Relaxed structures from a DFT study of a C vacancy near the interface of SiO2 on 4H-SiC(11-20)

They can include metastable forms and reference structures, such as a clean host or a free molecule. Learned potentials proposed many of the starting structures, and made any amorphous part.

A periodic cell (C79H4O57Si106, charge -3, net moment 1 μB), relaxed in r2SCAN:
246
Lattice="10.6618 0 0 0 10.0772 0 0.455 0.5969 26.1351" pbc="T T T"
C 8.111 2.122 0.522
Si 2.811 0.157 0.632
C 2.828 2.086 0.587
C 6.434 9.526 0.623
Si 8.136 0.214 0.731
Si 4.577 5.196 0.739
C 4.563 7.084 0.659
C 10.057 7.231 0.741
Si 6.356 7.63 0.679
Si 1.024 2.643 0.795
Si 6.335 2.729 0.787
C 0.941 4.539 0.784
C 6.344 4.602 0.824
Si 9.93 5.36 0.805
C 1.088 9.527 0.751
Si 1.183 7.684 0.907
Si 5.458 0.152 2.18
Si 3.699 2.672 2.211
Si 9.033 2.737 2.165
C 3.69 4.557 2.242
C 7.283 7.113 2.223
C 3.688 9.625 2.18
C 9.032 9.666 2.227
Si 0.147 0.174 2.26
C 5.467 2.043 2.26
C 0.125 2.061 2.265
C 9.035 4.63 2.275
Si 1.917 5.178 2.313
Si 7.258 5.231 2.33
Si 3.725 7.723 2.269
Si 9.062 7.783 2.259
C 1.99 7.045 2.376
C 2.796 2.061 3.74
C 8.138 2.094 3.719
C 6.381 9.624 3.715
Si 2.799 0.161 3.763
Si 8.16 0.197 3.788
Si 1.009 2.688 3.819
Si 6.359 2.684 3.8
C 1.026 4.574 3.822
C 6.355 4.576 3.819
Si 4.581 5.205 3.801
Si 9.923 5.227 3.829
C 4.626 7.098 3.771
C 9.926 7.127 3.791
Si 6.388 7.745 3.78
C 1.04 9.621 3.76
Si 1.05 7.75 3.865
Si 5.459 0.163 5.288
C 0.124 2.1 5.317
C 5.468 2.059 5.315
Si 3.676 2.668 5.32
Si 9.038 2.701 5.299
C 3.688 4.571 5.32
C 9.022 4.593 5.338
Si 7.255 5.222 5.349
C 7.261 7.114 5.313
Si 3.688 7.737 5.314
Si 9.049 7.764 5.347
C 3.726 9.608 5.254
C 9.026 9.639 5.308
Si 1.913 5.235 5.362
C 1.929 7.108 5.361
Si 0.261 0.17 5.528
Si 8.134 0.164 6.842
C 2.787 2.041 6.829
C 8.129 2.067 6.837
C 4.584 7.099 6.846
Si 6.353 7.733 6.846
C 6.345 9.616 6.831
Si 2.587 10.105 6.763
Si 1.018 2.679 6.865
Si 6.356 2.681 6.856
C 1.028 4.58 6.88
C 6.355 4.574 6.868
Si 4.575 5.205 6.858
Si 9.931 5.246 6.868
C 9.928 7.123 6.862
Si 1.087 7.993 6.942
Si 0.162 10.129 8.188
Si 3.669 2.658 8.347
C 5.458 2.054 8.392
C 10.784 2.053 8.404
Si 9.036 2.677 8.381
C 3.691 4.556 8.392
C 9.023 4.576 8.393
Si 1.917 5.215 8.403
Si 7.253 5.209 8.391
C 1.939 7.073 8.437
C 7.244 7.098 8.386
Si 3.679 7.733 8.378
Si 9.028 7.743 8.371
C 3.677 9.607 8.376
C 8.966 9.613 8.398
Si 5.429 10.235 8.364
C 2.781 2.045 9.901
C 8.113 2.06 9.928
Si 0.997 2.666 9.921
Si 6.341 2.676 9.924
C 6.357 4.567 9.937
Si 4.578 5.197 9.913
Si 9.921 5.205 9.91
C 4.595 7.088 9.911
C 9.922 7.1 9.924
Si 1.037 7.739 9.915
Si 6.359 7.729 9.906
C 1.005 9.615 9.939
C 6.333 9.614 9.929
Si 2.768 10.224 9.883
Si 8.116 10.239 9.904
C 1.026 4.561 9.951
Si 3.656 2.666 11.415
Si 9.001 2.683 11.447
C 7.279 7.097 11.448
Si 3.695 7.708 11.418
Si 9.05 7.732 11.443
Si 5.427 10.239 11.444
Si 10.782 10.246 11.442
C 5.435 2.058 11.484
C 10.764 2.069 11.517
C 3.69 4.55 11.464
C 9.03 4.573 11.46
Si 1.923 5.204 11.463
Si 7.255 5.201 11.453
C 1.923 7.094 11.477
C 3.666 9.595 11.463
C 9.001 9.615 11.461
C 2.727 2.024 12.917
C 4.644 7.027 12.909
Si 6.378 7.733 12.942
C 8.075 2.039 13
Si 1.008 2.712 13.047
Si 6.321 2.678 13.027
C 6.372 4.562 13.025
Si 4.59 5.151 12.991
Si 9.944 5.224 12.961
C 9.948 7.105 13.011
Si 1.068 7.739 13.003
C 0.989 9.612 13.026
C 6.3 9.622 12.994
Si 2.754 10.219 12.979
Si 8.082 10.217 12.976
C 1.074 4.611 13.057
Si 3.556 2.584 14.428
Si 8.964 2.721 14.436
Si 3.85 7.672 14.396
C 9.029 4.603 14.485
Si 7.277 5.293 14.491
C 2.068 7.199 14.544
C 7.256 7.154 14.506
Si 9.016 7.697 14.519
C 3.714 9.514 14.484
C 8.98 9.551 14.474
Si 10.692 10.206 14.509
C 5.345 2.031 14.566
C 10.708 2.027 14.589
C 3.716 4.49 14.594
Si 1.98 5.317 14.591
Si 5.442 10.213 14.57
H 8.485 9.926 15.377
H 2.871 2.08 15.636
O 0.954 5.054 15.838
O 4.75 7.259 15.75
O 3.05 9.474 15.821
O 6.188 9.463 15.847
O 5.47 2.688 15.886
O 6.428 5.006 15.869
Si 10.006 5.31 15.907
O 9.688 6.919 15.866
Si 1.773 8.405 15.949
O 0.547 9.464 15.885
O 8.439 2.339 15.974
O 0.331 2.423 16.009
Si 4.98 4.277 15.974
Si 6.288 7.815 15.96
Si 9.675 2.808 16.936
O 9.597 4.426 17.229
O 4.357 4.604 17.428
O 6.93 7.488 17.434
O 1.653 7.61 17.354
O 9.665 2.073 18.35
Si 1.73 7.798 18.942
Si 7.163 8.121 18.911
Si 4.559 4.282 18.982
O 8.607 8.875 18.985
O 3.307 8.044 19.225
O 5.863 9.064 19.161
O 3.998 2.823 19.312
O 6.125 4.316 19.36
O 0.633 8.923 19.364
O 3.719 10.439 19.624
O 1.404 6.477 19.836
Si 9.317 2.12 19.918
O 3.761 5.335 19.89
Si 4.41 9.027 19.862
Si 9.835 9.211 20.012
O 7.194 7.077 20.141
O 7.767 2.453 20.179
Si 3.308 1.746 20.266
O 1.715 1.984 20.267
O 9.691 0.666 20.471
O 10.178 3.212 20.735
Si 6.871 3.699 20.661
Si 2.477 5.711 20.791
Si 0.998 2.979 21.324
O 7.739 4.871 21.334
O 1.763 4.4 21.385
O 9.734 8.403 21.395
O 4.596 8.653 21.421
Si 7.174 6.358 21.593
O 5.788 3.256 21.748
O 3.731 1.77 21.818
O 3.02 6.621 22.017
O 5.652 6.362 22.155
Si 4.41 7.376 22.404
Si 5.009 2.213 22.693
O 8.108 7.019 22.725
O 1.021 2.31 22.798
Si 8.995 8.366 22.834
O 5.931 0.941 22.985
O 8.003 9.601 23.11
Si 7.22 0.679 23.943
O 8.095 2.049 23.919
O 4.411 7.899 23.915
O 4.537 2.916 24.043
O 10.05 3.78 24.04
O 10.136 8.285 23.971
Si 0.869 3.148 24.185
O 2.242 4.028 24.326
O 7.611 4.578 24.436
Si 8.658 3.317 24.775
Si 3.643 3.674 25.153
Si 3.97 8.358 25.405
Si 10.312 8.988 25.425
O 6.491 10.474 25.378
O 4.331 5.105 25.53
Si 7.778 5.798 25.532
O 7.46 7.421 25.464
O 0.974 9.964 25.503
O 3.878 9.998 25.468
O 9.149 10.123 25.514
O 0.769 2.466 25.641
H 6.029 2.902 25.743
O 9.391 5.65 25.689
O 2.479 7.754 25.703
H 1.925 5.539 26.054

A periodic cell (C79H4O57Si106, charge -1, net moment 1 μB), relaxed in r2SCAN:
246
Lattice="10.6618 0 0 0 10.0772 0 0.455 0.5969 26.1351" pbc="T T T"
C 8.098 2.152 0.516
Si 2.796 0.196 0.62
C 2.818 2.121 0.581
C 6.415 9.556 0.615
Si 8.116 0.247 0.714
Si 4.563 5.229 0.725
C 4.544 7.118 0.666
C 10.041 7.263 0.745
Si 6.336 7.661 0.669
C 1.075 9.559 0.746
Si 1.015 2.682 0.771
Si 6.324 2.762 0.768
C 0.93 4.578 0.781
C 6.329 4.634 0.815
Si 9.914 5.394 0.79
Si 1.165 7.717 0.911
Si 9.016 2.768 2.139
Si 0.121 0.22 2.222
Si 5.442 0.187 2.163
Si 3.691 2.711 2.188
C 3.676 4.596 2.24
C 7.258 7.144 2.225
Si 9.038 7.811 2.244
C 3.67 9.661 2.187
C 9.011 9.697 2.221
C 0.116 2.106 2.255
C 5.455 2.076 2.251
C 9.019 4.66 2.268
Si 1.905 5.216 2.301
Si 7.24 5.261 2.313
Si 3.708 7.759 2.264
C 1.971 7.085 2.398
Si 2.794 0.209 3.748
C 2.789 2.105 3.736
C 8.127 2.116 3.708
C 6.351 9.65 3.716
C 1.026 9.659 3.739
Si 8.128 0.223 3.761
Si 1.009 2.738 3.791
Si 6.348 2.714 3.78
C 1.016 4.627 3.829
C 6.337 4.606 3.811
Si 4.565 5.247 3.789
Si 9.903 5.252 3.813
C 4.588 7.144 3.789
C 9.905 7.152 3.788
Si 6.363 7.769 3.775
Si 1.019 7.784 3.863
Si 0.182 0.233 5.331
Si 5.455 0.195 5.286
C 0.122 2.126 5.294
C 5.463 2.09 5.306
Si 3.688 2.733 5.289
Si 9.014 2.715 5.279
C 3.67 4.63 5.317
C 9.006 4.596 5.324
Si 7.237 5.231 5.338
C 7.241 7.127 5.308
Si 3.668 7.777 5.339
Si 9.017 7.759 5.328
C 9.016 9.648 5.287
C 3.685 9.655 5.283
Si 1.887 5.28 5.379
C 1.863 7.226 5.437
Si 2.739 0.235 6.815
Si 8.135 0.164 6.83
C 2.825 2.124 6.821
C 8.128 2.06 6.82
Si 1.029 2.688 6.844
C 4.576 7.114 6.848
Si 6.35 7.734 6.848
C 6.35 9.621 6.822
Si 6.355 2.689 6.85
C 1.015 4.582 6.882
C 6.351 4.579 6.863
Si 4.576 5.221 6.859
Si 9.899 5.2 6.864
C 9.859 7.071 6.862
Si 0.911 7.835 7.065
Si 0.242 9.971 8.232
C 0.168 1.947 8.339
C 5.471 2.052 8.389
Si 9.05 2.625 8.361
Si 3.699 2.683 8.37
C 9.03 4.531 8.392
C 3.7 4.566 8.396
Si 1.919 5.184 8.415
Si 7.252 5.183 8.397
C 7.231 7.077 8.388
Si 3.685 7.722 8.384
Si 8.998 7.704 8.39
C 3.687 9.609 8.367
C 9.013 9.582 8.358
Si 5.46 10.234 8.369
C 1.933 7.054 8.451
C 2.805 2.027 9.897
C 8.138 2.034 9.914
Si 1.021 2.614 9.909
Si 6.361 2.66 9.931
C 1.029 4.519 9.94
C 6.366 4.55 9.938
Si 4.59 5.188 9.927
Si 9.923 5.17 9.916
C 4.593 7.082 9.911
C 9.924 7.069 9.922
Si 6.363 7.709 9.918
C 1.037 9.573 9.942
C 6.359 9.597 9.914
Si 2.799 10.21 9.907
Si 8.149 10.218 9.897
Si 1.044 7.692 9.959
Si 3.677 2.647 11.427
C 7.283 7.076 11.448
Si 3.705 7.684 11.436
C 9.017 9.588 11.448
C 5.456 2.037 11.48
C 10.782 2.041 11.499
Si 9.015 2.657 11.45
C 3.703 4.53 11.464
C 9.04 4.546 11.458
Si 1.931 5.163 11.476
Si 7.264 5.179 11.463
C 1.934 7.056 11.487
Si 9.056 7.703 11.455
C 3.689 9.573 11.459
Si 5.454 10.221 11.45
Si 10.794 10.22 11.453
C 2.743 2.003 12.914
C 4.654 7.005 12.911
C 8.092 2.016 12.99
Si 6.338 2.657 13.035
C 6.384 4.541 13.024
Si 4.602 5.128 13.004
Si 9.954 5.197 12.969
C 9.957 7.08 13.009
Si 1.078 7.71 13.02
Si 6.389 7.71 12.956
C 1.005 9.586 13.012
C 6.314 9.6 12.991
Si 2.772 10.199 12.986
Si 8.095 10.195 12.977
Si 1.023 2.687 13.051
C 1.084 4.583 13.056
Si 3.571 2.562 14.436
Si 8.978 2.698 14.436
Si 3.861 7.649 14.406
C 9.04 4.579 14.482
Si 7.29 5.27 14.499
C 7.266 7.13 14.509
C 2.078 7.175 14.548
Si 9.025 7.672 14.528
C 3.727 9.491 14.485
C 8.994 9.526 14.466
Si 10.703 10.185 14.508
C 5.361 2.01 14.568
C 10.721 2.003 14.583
C 3.728 4.466 14.594
Si 1.994 5.292 14.602
Si 5.456 10.191 14.579
H 8.499 9.907 15.367
H 2.875 2.049 15.633
O 4.762 7.234 15.749
O 0.964 5.025 15.837
O 6.204 9.438 15.843
O 3.064 9.45 15.816
O 5.474 2.664 15.886
O 6.439 4.977 15.868
Si 10.018 5.283 15.915
O 9.703 6.894 15.861
O 0.563 9.442 15.871
O 8.449 2.308 15.963
O 0.338 2.399 15.997
Si 4.99 4.256 15.989
Si 6.3 7.791 15.976
Si 1.786 8.382 15.964
Si 9.681 2.776 16.938
O 9.601 4.395 17.223
O 4.357 4.598 17.427
O 6.941 7.463 17.441
O 1.652 7.593 17.362
O 9.667 2.042 18.346
Si 7.161 8.112 18.921
Si 4.552 4.295 18.99
Si 1.719 7.802 18.955
O 8.601 8.872 18.981
O 5.854 9.047 19.145
O 3.292 8.063 19.23
O 3.978 2.843 19.318
O 6.119 4.331 19.362
O 0.619 8.929 19.356
O 3.745 10.455 19.63
Si 9.31 2.115 19.916
O 3.756 5.36 19.885
O 1.393 6.485 19.852
Si 4.409 9.031 19.863
Si 9.824 9.213 20.011
O 7.761 2.463 20.164
O 7.191 7.083 20.162
Si 3.3 1.753 20.265
O 1.704 1.971 20.264
O 9.673 0.665 20.483
O 10.173 3.214 20.723
Si 6.87 3.707 20.656
Si 2.472 5.715 20.795
Si 0.992 2.981 21.309
O 7.737 4.872 21.346
O 1.767 4.395 21.381
O 9.721 8.402 21.395
O 4.599 8.652 21.421
Si 7.172 6.358 21.609
O 5.789 3.262 21.747
O 3.709 1.792 21.824
O 3.018 6.617 22.03
O 5.653 6.365 22.184
Si 4.406 7.378 22.403
Si 4.995 2.229 22.682
O 8.106 7.018 22.748
O 1.005 2.322 22.795
Si 8.985 8.371 22.829
O 5.906 0.949 22.987
O 7.991 9.604 23.123
Si 7.2 0.691 23.927
O 8.078 2.061 23.92
O 4.394 7.913 23.92
O 4.533 2.937 24.042
O 10.037 3.808 24.041
O 10.129 8.303 23.973
Si 0.855 3.169 24.167
O 2.224 4.056 24.33
O 7.591 4.597 24.434
Si 8.641 3.337 24.75
Si 3.634 3.705 25.129
Si 3.954 8.385 25.395
Si 10.3 9.014 25.413
O 6.475 10.501 25.377
O 4.314 5.135 25.529
Si 7.763 5.829 25.511
O 7.441 7.453 25.466
O 0.966 9.989 25.512
O 3.865 10.025 25.475
O 9.143 10.15 25.518
O 0.756 2.494 25.636
H 6.012 2.922 25.736
O 9.375 5.688 25.681
O 2.467 7.779 25.726
H 1.913 5.577 26.051

A periodic cell (C79H4O57Si106, charge -1, net moment 1 μB), relaxed in r2SCAN:
246
Lattice="10.6618 0 0 0 10.0772 0 0.455 0.5969 26.1351" pbc="T T T"
C 8.103 2.149 0.514
Si 2.803 0.192 0.615
C 2.823 2.118 0.579
C 6.422 9.552 0.612
Si 8.121 0.244 0.712
Si 4.568 5.226 0.723
C 4.55 7.115 0.663
C 10.046 7.26 0.742
Si 6.342 7.658 0.667
C 1.079 9.556 0.733
Si 1.02 2.679 0.769
Si 6.329 2.759 0.768
C 0.934 4.574 0.779
C 6.334 4.631 0.814
Si 9.919 5.391 0.788
Si 1.17 7.713 0.905
Si 9.022 2.766 2.138
Si 0.127 0.216 2.208
Si 5.45 0.183 2.16
Si 3.697 2.708 2.186
C 3.681 4.593 2.238
C 7.263 7.142 2.224
Si 9.043 7.808 2.242
C 3.678 9.658 2.18
C 9.016 9.694 2.22
C 0.121 2.102 2.253
C 5.461 2.073 2.251
C 9.024 4.657 2.267
Si 1.909 5.211 2.3
Si 7.245 5.259 2.312
Si 3.713 7.755 2.26
C 1.976 7.079 2.392
Si 2.802 0.205 3.739
C 2.795 2.101 3.733
C 8.133 2.115 3.708
C 6.359 9.648 3.717
C 1.037 9.653 3.712
Si 8.138 0.222 3.763
Si 1.013 2.731 3.792
Si 6.353 2.712 3.78
C 1.019 4.621 3.829
C 6.34 4.604 3.81
Si 4.569 5.245 3.787
Si 9.907 5.249 3.812
C 4.592 7.142 3.786
C 9.909 7.149 3.787
Si 6.367 7.767 3.773
Si 1.024 7.779 3.855
Si 0.215 0.204 5.312
Si 5.459 0.193 5.284
C 0.13 2.109 5.298
C 5.466 2.089 5.305
Si 3.691 2.732 5.287
Si 9.022 2.708 5.28
C 3.673 4.63 5.315
C 9.01 4.593 5.324
Si 7.241 5.229 5.337
C 7.243 7.126 5.307
Si 3.67 7.777 5.336
Si 9.019 7.759 5.327
C 9.029 9.647 5.291
C 3.688 9.654 5.28
Si 1.889 5.279 5.378
C 1.866 7.224 5.432
Si 2.723 0.243 6.802
Si 8.141 0.165 6.831
C 2.826 2.128 6.82
C 8.13 2.061 6.822
Si 1.03 2.686 6.845
C 4.576 7.115 6.847
Si 6.35 7.734 6.847
C 6.353 9.621 6.823
Si 6.356 2.69 6.85
C 1.014 4.582 6.882
C 6.351 4.58 6.863
Si 4.576 5.223 6.858
Si 9.9 5.201 6.865
C 9.855 7.073 6.864
Si 0.898 7.857 7.047
C 0.166 1.948 8.345
Si 0.237 9.982 8.284
C 5.47 2.054 8.389
Si 9.048 2.628 8.364
Si 3.697 2.687 8.37
C 9.029 4.533 8.393
C 3.697 4.571 8.396
Si 1.915 5.193 8.412
Si 7.25 5.185 8.397
C 1.923 7.069 8.443
C 7.229 7.08 8.389
Si 3.679 7.727 8.381
Si 8.996 7.707 8.393
C 3.677 9.613 8.361
C 9.011 9.585 8.368
Si 5.455 10.236 8.366
C 2.803 2.031 9.898
C 8.135 2.037 9.917
Si 1.02 2.62 9.913
Si 6.358 2.663 9.932
C 1.027 4.524 9.94
C 6.363 4.553 9.939
Si 4.586 5.192 9.927
Si 9.921 5.174 9.918
C 4.587 7.086 9.909
C 9.921 7.073 9.925
Si 6.358 7.712 9.918
C 6.353 9.601 9.915
Si 2.797 10.213 9.909
Si 8.142 10.222 9.902
Si 1.042 7.694 9.961
C 1.034 9.575 9.967
Si 3.675 2.651 11.428
C 7.279 7.08 11.449
Si 3.702 7.687 11.437
C 5.453 2.04 11.482
C 10.779 2.045 11.504
Si 9.012 2.661 11.454
C 3.701 4.534 11.465
C 9.037 4.55 11.46
Si 1.929 5.167 11.478
Si 7.261 5.182 11.464
C 1.931 7.059 11.488
Si 9.052 7.706 11.458
C 3.686 9.577 11.461
C 9.012 9.592 11.453
Si 5.45 10.225 11.453
Si 10.789 10.225 11.469
C 2.741 2.006 12.915
C 4.651 7.009 12.912
C 8.089 2.019 12.994
Si 6.335 2.661 13.037
C 6.381 4.544 13.025
Si 4.599 5.132 13.005
Si 9.952 5.201 12.971
C 9.954 7.084 13.012
Si 1.075 7.713 13.023
Si 6.385 7.713 12.957
C 1.002 9.59 13.024
C 6.311 9.603 12.993
Si 2.769 10.203 12.989
Si 8.091 10.198 12.982
Si 1.02 2.691 13.054
C 1.081 4.587 13.058
Si 3.569 2.565 14.438
Si 8.976 2.701 14.44
Si 3.858 7.652 14.408
C 9.038 4.582 14.485
Si 7.287 5.273 14.5
C 7.263 7.133 14.51
C 2.076 7.178 14.55
Si 9.022 7.675 14.531
C 3.724 9.494 14.488
C 8.991 9.53 14.471
Si 10.7 10.188 14.517
C 5.358 2.013 14.57
C 10.719 2.006 14.587
C 3.725 4.47 14.595
Si 1.991 5.295 14.604
Si 5.453 10.194 14.582
H 8.495 9.909 15.373
H 2.872 2.053 15.634
O 0.961 5.028 15.838
O 4.76 7.237 15.75
O 6.202 9.441 15.845
O 3.059 9.455 15.817
O 5.471 2.668 15.888
O 6.437 4.981 15.869
Si 10.015 5.286 15.918
O 9.7 6.897 15.863
O 0.558 9.443 15.881
O 8.447 2.312 15.966
O 0.337 2.404 16
Si 4.987 4.26 15.99
Si 6.297 7.793 15.976
Si 1.783 8.384 15.967
Si 9.68 2.779 16.941
O 9.599 4.399 17.226
O 4.356 4.603 17.427
O 6.941 7.463 17.44
O 1.654 7.591 17.363
O 9.671 2.043 18.348
Si 7.164 8.111 18.919
Si 4.552 4.296 18.99
Si 1.722 7.801 18.956
O 8.604 8.87 18.979
O 5.858 9.047 19.145
O 3.294 8.066 19.228
O 3.969 2.848 19.317
O 6.12 4.324 19.359
O 0.622 8.927 19.357
O 3.755 10.458 19.631
Si 9.312 2.113 19.917
O 3.764 5.365 19.887
O 1.397 6.484 19.852
Si 4.413 9.031 19.863
Si 9.826 9.211 20.009
O 7.763 2.459 20.164
O 7.194 7.08 20.159
Si 3.301 1.753 20.265
O 1.703 1.962 20.265
O 9.675 0.662 20.483
O 10.175 3.211 20.725
Si 6.872 3.704 20.654
Si 2.476 5.713 20.795
Si 0.995 2.976 21.309
O 7.739 4.87 21.341
O 1.774 4.389 21.376
O 9.722 8.398 21.392
O 4.601 8.649 21.42
Si 7.173 6.355 21.605
O 5.792 3.26 21.745
O 3.71 1.794 21.824
O 3.019 6.615 22.032
O 5.654 6.36 22.178
Si 4.409 7.374 22.401
Si 4.998 2.227 22.68
O 8.105 7.015 22.746
O 1.009 2.319 22.795
Si 8.986 8.367 22.827
O 5.908 0.947 22.984
O 7.994 9.603 23.121
Si 7.203 0.689 23.924
O 8.081 2.059 23.918
O 4.402 7.909 23.918
O 4.539 2.935 24.041
O 10.041 3.805 24.04
O 10.13 8.298 23.97
Si 0.859 3.165 24.167
O 2.228 4.052 24.328
O 7.595 4.595 24.433
Si 8.645 3.334 24.749
Si 3.639 3.702 25.128
Si 3.96 8.381 25.392
Si 10.306 9.01 25.408
O 6.48 10.498 25.375
O 4.318 5.133 25.528
Si 7.768 5.826 25.51
O 7.446 7.45 25.465
O 0.976 9.98 25.498
O 3.871 10.021 25.47
O 9.153 10.149 25.517
O 0.76 2.49 25.635
H 6.017 2.919 25.735
O 9.379 5.684 25.68
O 2.473 7.774 25.722
H 1.918 5.575 26.049

A periodic cell (C79H4O57Si106, charge -1, net moment 1 μB), relaxed in r2SCAN:
246
Lattice="10.6618 0 0 0 10.0772 0 0.455 0.5969 26.1351" pbc="T T T"
C 8.103 2.12 0.523
Si 2.806 0.155 0.622
C 2.823 2.08 0.585
C 6.423 9.523 0.617
Si 8.123 0.216 0.718
Si 4.575 5.19 0.726
C 4.559 7.079 0.657
C 10.055 7.228 0.739
Si 6.351 7.627 0.668
C 1.084 9.521 0.75
Si 1.018 2.638 0.774
Si 6.329 2.727 0.777
C 0.937 4.536 0.776
C 6.341 4.599 0.82
Si 9.925 5.359 0.79
Si 1.181 7.678 0.889
Si 9.021 2.738 2.146
Si 0.128 0.175 2.234
Si 5.448 0.151 2.169
Si 3.693 2.666 2.193
C 3.687 4.55 2.24
C 7.282 7.112 2.221
Si 9.056 7.781 2.241
C 3.678 9.615 2.188
C 9.014 9.668 2.23
C 5.459 2.04 2.259
C 0.116 2.059 2.258
C 9.032 4.63 2.272
Si 1.916 5.171 2.291
Si 7.254 5.228 2.317
Si 3.73 7.711 2.255
C 1.991 7.042 2.366
C 2.784 2.049 3.734
C 8.127 2.104 3.723
C 6.36 9.621 3.726
Si 2.793 0.154 3.75
Si 8.133 0.21 3.769
Si 1.004 2.692 3.79
Si 6.343 2.682 3.794
C 1.022 4.567 3.809
C 6.357 4.573 3.821
Si 4.582 5.182 3.792
Si 9.919 5.23 3.812
C 4.638 7.081 3.766
C 9.929 7.13 3.784
Si 1.051 7.731 3.834
Si 6.397 7.737 3.771
C 1.023 9.618 3.765
Si 5.442 0.159 5.294
C 0.104 2.122 5.307
C 5.45 2.051 5.321
Si 3.651 2.627 5.314
Si 9.01 2.729 5.295
C 3.688 4.535 5.326
C 9.029 4.623 5.344
Si 1.925 5.19 5.336
Si 7.252 5.226 5.345
C 1.965 7.059 5.314
C 7.281 7.121 5.318
Si 3.722 7.706 5.291
Si 9.065 7.773 5.33
C 3.683 9.582 5.271
C 9.015 9.652 5.306
Si 0.153 0.24 5.377
Si 8.121 0.187 6.843
C 2.722 1.953 6.835
C 8.122 2.085 6.838
C 4.595 7.088 6.844
Si 6.367 7.733 6.845
C 6.342 9.618 6.833
Si 2.593 9.977 6.821
Si 0.997 2.686 6.866
Si 6.34 2.687 6.856
C 1.038 4.58 6.875
C 6.357 4.578 6.868
Si 4.578 5.189 6.857
Si 9.957 5.271 6.864
C 10.021 7.213 6.857
Si 1.262 7.829 6.881
Si 10.782 0.225 8.335
C 5.445 2.054 8.39
C 10.762 2.119 8.428
Si 3.646 2.628 8.357
Si 9.005 2.723 8.387
C 3.69 4.534 8.387
C 9.03 4.618 8.384
Si 1.927 5.191 8.414
Si 7.254 5.225 8.392
C 1.964 7.059 8.446
C 7.275 7.118 8.376
Si 3.716 7.709 8.397
Si 9.061 7.765 8.38
C 3.667 9.586 8.39
C 8.996 9.642 8.386
Si 5.431 10.238 8.368
C 2.774 2.045 9.914
C 8.109 2.08 9.925
Si 6.332 2.686 9.931
C 6.365 4.574 9.932
Si 4.586 5.186 9.921
Si 9.922 5.223 9.923
C 4.616 7.079 9.914
C 9.933 7.116 9.925
Si 1.043 7.738 9.928
Si 6.38 7.731 9.913
C 1.002 9.627 9.933
C 6.337 9.62 9.921
Si 2.777 10.228 9.913
Si 8.116 10.26 9.915
Si 1.002 2.695 9.959
C 1.03 4.577 9.958
Si 3.66 2.674 11.434
C 7.287 7.106 11.448
Si 3.71 7.709 11.43
C 5.438 2.066 11.485
C 10.766 2.08 11.523
Si 8.999 2.696 11.46
C 3.695 4.557 11.467
C 9.036 4.585 11.459
Si 1.931 5.214 11.48
Si 7.258 5.209 11.462
C 1.933 7.108 11.472
Si 9.056 7.743 11.457
C 3.673 9.599 11.465
C 9 9.629 11.458
Si 5.435 10.249 11.454
Si 10.778 10.259 11.469
C 2.731 2.033 12.924
C 4.651 7.035 12.911
C 8.079 2.051 13
Si 6.325 2.688 13.037
C 6.378 4.572 13.024
Si 4.596 5.158 13.005
Si 9.95 5.235 12.972
C 9.955 7.117 13.01
Si 1.075 7.748 13.015
Si 6.385 7.74 12.954
C 0.994 9.622 13.022
C 6.302 9.631 12.994
Si 2.761 10.229 12.994
Si 8.081 10.23 12.988
Si 1.014 2.725 13.066
C 1.08 4.623 13.059
Si 3.563 2.593 14.443
Si 8.969 2.733 14.445
Si 3.857 7.68 14.405
C 9.035 4.613 14.485
Si 7.284 5.302 14.499
C 2.074 7.207 14.544
C 7.261 7.162 14.507
Si 9.021 7.706 14.53
C 3.718 9.521 14.49
C 8.984 9.561 14.475
Si 10.695 10.218 14.519
C 5.351 2.04 14.571
C 10.713 2.038 14.596
C 3.722 4.498 14.597
Si 1.988 5.327 14.605
Si 5.446 10.221 14.583
H 8.49 9.937 15.379
H 2.869 2.084 15.643
O 4.757 7.263 15.747
O 0.958 5.057 15.839
O 3.058 9.478 15.822
O 6.196 9.467 15.846
O 5.471 2.695 15.887
O 6.433 5.01 15.868
Si 10.012 5.316 15.919
O 9.698 6.927 15.863
O 0.556 9.468 15.879
O 8.439 2.345 15.971
O 0.329 2.431 16.009
Si 4.986 4.285 15.991
Si 6.294 7.819 15.974
Si 1.78 8.408 15.965
Si 9.672 2.809 16.948
O 9.595 4.43 17.229
O 4.358 4.615 17.435
O 6.939 7.486 17.436
O 1.655 7.606 17.356
O 9.66 2.069 18.351
Si 7.167 8.121 18.919
Si 4.557 4.275 18.991
Si 1.733 7.79 18.952
O 8.611 8.873 18.98
O 3.313 8.028 19.222
O 5.861 9.059 19.154
O 4.006 2.806 19.292
O 6.124 4.315 19.363
O 0.636 8.918 19.364
O 3.705 10.425 19.624
O 1.402 6.469 19.84
Si 9.311 2.111 19.923
O 3.751 5.314 19.904
Si 4.409 9.02 19.86
Si 9.838 9.206 20.009
O 7.199 7.079 20.149
O 7.76 2.442 20.179
Si 3.303 1.742 20.25
O 1.712 1.994 20.251
O 9.694 0.66 20.474
O 10.169 3.207 20.738
Si 6.872 3.693 20.66
Si 2.469 5.702 20.8
Si 0.992 2.978 21.316
O 7.743 4.862 21.335
O 1.749 4.4 21.407
O 9.727 8.395 21.392
O 4.6 8.646 21.419
Si 7.178 6.348 21.593
O 3.721 1.777 21.807
O 5.795 3.253 21.756
O 3.02 6.615 22.025
O 5.657 6.352 22.16
Si 4.414 7.367 22.393
Si 5.001 2.207 22.678
O 8.11 7.002 22.737
O 1.014 2.297 22.792
Si 8.991 8.353 22.826
O 5.912 0.928 22.983
O 7.996 9.583 23.125
Si 7.201 0.666 23.929
O 8.083 2.033 23.927
O 4.42 7.89 23.913
O 4.535 2.898 24.044
O 10.044 3.774 24.045
O 10.135 8.278 23.97
Si 0.862 3.135 24.17
O 2.231 4.02 24.336
O 7.598 4.567 24.437
Si 8.648 3.307 24.756
Si 3.64 3.666 25.135
Si 3.97 8.351 25.387
Si 10.307 8.982 25.412
O 6.48 10.47 25.379
O 4.324 5.095 25.532
Si 7.773 5.795 25.515
O 7.457 7.419 25.466
O 0.973 9.956 25.514
O 3.875 9.991 25.475
O 9.152 10.118 25.524
O 0.761 2.454 25.636
H 6.017 2.89 25.743
O 9.384 5.65 25.684
O 2.479 7.746 25.7
H 1.916 5.531 26.041
